Relaxed surfaces of MnAsLaTe (I-4m2)

Miller indices refer to the conventional cell with roughly a = 4.3 Å, c = 23.1 Å. A slab's termination, or an adsorbate's site, needn't be the most stable one. Unless it was free, the lattice is the bulk crystal's, which may come from another functional.

A (001) slab (2 As, 2 La, 2 Mn and 2 Te atoms), relaxed in r2SCAN+rVV10:
8
Lattice="4.3249 0 0 0 4.3249 0 0 0 24.9155" pbc="T T F"
Te 0 0 7.723
La 2.162 2.162 8.841
As 0 2.162 11.079
Mn 0 0 12.458
Mn 2.162 2.162 12.458
As 2.162 0 13.836
La 2.162 2.162 16.075
Te 0 0 17.192
